Cubic AuCuSb from first principles

This crystal was derived from AuSnSb (P213; itself a constructed crystal) by replacing Sn by Cu.

GPAW relaxed the cell in PBEsol, with GPAW's PBE PAW data sets, plane waves to 550 eV, Gaussian smearing of 0.1 eV. That geometry also served for the hybrid HSE06 (VASP). A copy was also relaxed with the machine-learned potential PET-MAD-S 1.6 and BEEF-vdW (VASP).

Computing times, on virtual CPUs of a shared Intel Xeon server
Method | k-points | One run
PBEsol (GPAW) | 5×5×5 | 1.8 min on 2 CPUs
BEEF-vdW (VASP) | 5×5×5 | not given
r2SCAN (VASP) | 5×5×5 | not given
HSE06 (VASP) | 6×6×6 | not given
PET-MAD-S 1.6 | n/a | under 1 s on 1 CPU
One run is the wall time to compute the 12-atom cell from scratch, at fixed geometry with those k-points, plus any analysis of its bands, orbitals and charges, which differs between methods. HSE06 (VASP) takes its exact exchange from every second k-point along each axis.

An atom moved by 1.3 Å as the cell relaxed, so its bonds may not be those that it was built with. The relaxed crystal lies within 0.1 Å of the higher symmetry F-43m. In a test of crystals so near a higher symmetry, about one in twenty had stopped over 1 meV per atom short of its minimum. HSE06 tends to make a metal's bands too wide and its moments too large, so a GGA is often nearer to measurement. BEEF-vdW is a GGA with nonlocal correlation for dispersion forces, fitted with surface chemistry in mind. The density of states is a broadened average over interpolated bands, and can be 20% or more from the value at the Fermi level itself.

Formation energy (eV/atom): PBEsol gives 0.008, PET-MAD-S 1.6 gives 0.024, BEEF-vdW gives 0.037
Volume per atom (Å³): PBEsol gives 19.09, PET-MAD-S 1.6 gives 19.37, BEEF-vdW gives 20.62
Bulk modulus (GPa): PET-MAD-S 1.6 gives 100
Density of states within 0.4 eV of E_F (states/eV per atom): PBEsol gives 0.41, HSE06 gives 0.29, BEEF-vdW gives 0.45

It has no band gap in PBEsol. It has none in HSE06 either.

At 0 K, PET-MAD-S 1.6 finds no imaginary vibration at the zone centre.

The crystal is cubic (P213). Its primitive cell in POSCAR format:
AuCuSb
1.0
-6.119 0 0
0 -6.119 0
0 0 6.119
Cu Sb Au
4 4 4
Direct
0.2527 0.2527 0.2527
0.2473 0.7473 0.7527
0.7527 0.2473 0.7473
0.7473 0.7527 0.2473
0.5012 0.5012 0.5012
0.9988 0.4988 0.0012
0.0012 0.9988 0.4988
0.4988 0.0012 0.9988
0.0029 0.0029 0.0029
0.4971 0.9971 0.5029
0.5029 0.4971 0.9971
0.9971 0.5029 0.4971